Relaxed structures: Al0.125Ga0.875As0.8125P0.1875/Al0.5Ga0.5As0.9375P0.0625 on Al0.5Ga0.5P(001)

Each layer is strained to the substrate's lattice, and an alloy is one quasirandom cell.

Bulk Al0.125Ga0.875As0.8125P0.1875, strained in its (001) plane (2 Al, 13 As, 14 Ga and 3 P atoms), relaxed in r2SCAN+rVV10:
32
Lattice="7.7061 0 0 0 7.7061 0 0 0 11.5085" pbc="T T T"
Ga 0.009 3.863 0.711
Ga 3.843 3.855 0.706
Al 0.048 7.698 0.768
Ga 3.81 7.704 0.758
As 1.932 3.862 2.171
As 5.772 3.86 2.167
P 1.936 7.696 2.176
As 5.776 7.699 2.167
Ga 1.931 1.885 3.565
Al 5.775 1.918 3.607
Ga 1.971 5.82 3.602
Ga 5.733 5.788 3.645
As 0.012 1.908 5.037
As 3.84 1.912 5.041
As 0.013 5.795 5.034
P 3.837 5.795 5.038
Ga 3.841 3.898 6.425
Ga 0.01 3.854 6.463
Ga 0.045 7.703 6.513
Ga 3.808 7.663 6.475
As 1.936 3.86 7.901
As 5.769 3.86 7.897
P 1.935 7.698 7.902
As 5.771 7.7 7.899
Ga 1.934 1.884 9.302
Ga 5.773 1.92 9.349
Ga 1.926 5.821 9.31
Ga 5.78 5.786 9.359
As 0.016 1.907 10.787
As 3.838 1.911 10.789
As 0.017 5.801 10.785
As 3.836 5.796 10.786

Bulk Al0.5Ga0.5As0.9375P0.0625, strained in its (001) plane (8 Al, 15 As, 8 Ga and 1 P atoms), relaxed in r2SCAN+rVV10:
32
Lattice="7.7061 0 0 0 7.7061 0 0 0 11.6465" pbc="T T T"
Al 0.001 3.899 0.68
Ga 3.849 3.856 0.726
Al 0.002 7.661 0.685
Al 3.851 7.705 0.733
As 1.912 3.855 2.171
As 5.792 3.857 2.166
As 1.915 7.703 2.175
As 5.791 7.702 2.171
Al 1.922 1.928 3.637
Al 5.784 1.929 3.633
Ga 1.93 5.776 3.64
Al 5.779 5.777 3.632
As -0.001 1.925 5.099
As 3.853 1.926 5.105
As 3.857 5.78 5.098
As 7.703 5.783 5.093
Ga 0.002 3.857 6.552
Ga 3.851 3.864 6.565
Al 0 7.705 6.554
Ga 3.85 7.696 6.57
As 1.92 3.863 8.019
As 5.786 3.859 8.015
As 1.916 7.696 8.023
As 5.788 7.698 8.02
Ga 1.929 1.929 9.461
Al 5.781 1.927 9.46
Ga 1.887 5.777 9.5
Ga 5.819 5.776 9.495
As 0 1.926 10.918
As 3.856 1.924 10.919
P -0.001 5.78 10.91
As 3.853 5.783 10.917

A superlattice of the two layers (18 Al, 42 As, 30 Ga and 6 P atoms), relaxed in r2SCAN:
96
Lattice="7.7061 0 0 0 7.7061 0 0 0 34.7399" pbc="T T T"
Ga 3.807 0.002 0.736
Ga 3.855 3.85 0.696
Ga 7.702 3.873 0.721
Al 0.05 7.694 0.759
As 1.937 3.861 2.156
As 5.767 3.862 2.177
P 1.938 7.695 2.163
As 5.773 7.698 2.152
Ga 1.932 1.884 3.552
Al 5.776 1.912 3.601
Ga 1.974 5.818 3.59
Ga 5.729 5.796 3.643
As 0.014 1.907 5.026
As 3.84 1.911 5.032
As 0.016 5.796 5.024
P 3.835 5.798 5.034
Ga 3.841 3.897 6.418
Ga 0.009 3.853 6.454
Ga 0.048 7.703 6.505
Ga 3.809 7.666 6.47
As 1.935 3.86 7.894
As 5.769 3.859 7.891
P 1.936 7.699 7.895
As 5.774 7.7 7.892
Ga 1.934 1.883 9.295
Ga 5.773 1.92 9.345
Ga 1.927 5.822 9.303
Ga 5.78 5.786 9.353
As 0.017 1.906 10.783
As 3.836 1.908 10.784
As 0.019 5.805 10.779
As 3.836 5.798 10.781
Ga 0.014 3.865 12.209
Ga 3.839 3.855 12.206
Al 0.045 7.699 12.276
Ga 3.812 7.704 12.267
As 1.931 3.861 13.676
As 5.775 3.858 13.653
P 1.934 7.694 13.684
As 5.777 7.699 13.679
Ga 1.932 1.884 15.071
Al 5.779 1.932 15.106
Ga 1.967 5.818 15.111
Ga 5.736 5.772 15.14
As 0.009 1.919 16.545
As 3.847 1.916 16.546
As 0.007 5.786 16.546
P 3.844 5.786 16.539
Ga 3.833 3.897 17.948
Al 0.011 3.853 17.992
Al 0 7.705 18.012
Al 3.852 7.658 17.966
As 5.765 3.856 19.423
As 5.765 7.702 19.448
As 1.934 3.854 19.451
As 1.94 7.703 19.451
Al 1.947 1.925 20.912
Al 5.759 1.933 20.9
Ga 1.931 5.777 20.915
Al 5.778 5.772 20.898
As 7.703 1.926 22.345
As 3.855 1.927 22.396
As 3.86 5.779 22.37
As 7.701 5.782 22.36
Al 7.705 0.004 23.813
Ga 0.001 3.852 23.813
Ga 3.851 3.868 23.843
Ga 3.851 7.691 23.847
As 1.915 3.862 25.287
As 5.79 3.857 25.284
As 1.911 7.697 25.29
As 5.793 7.7 25.287
Ga 1.928 1.93 26.731
Al 5.782 1.927 26.728
Ga 1.886 5.777 26.766
Ga 5.819 5.776 26.759
As 3.858 1.925 28.186
As 7.703 1.929 28.185
As 3.854 5.784 28.185
P 7.703 5.779 28.175
Al 3.85 0.001 29.646
Ga 3.854 3.856 29.645
Al 7.7 3.9 29.594
Al 0.003 7.661 29.591
As 1.907 3.854 31.077
As 5.796 3.858 31.095
As 1.911 7.704 31.082
As 5.795 7.703 31.076
Al 1.909 1.929 32.542
Ga 1.929 5.774 32.543
Al 5.781 5.791 32.548
Al 5.797 1.917 32.55
As 0.005 1.916 34.033
As 3.847 1.916 33.987
As 0.003 5.796 34.004
As 3.852 5.79 34.002
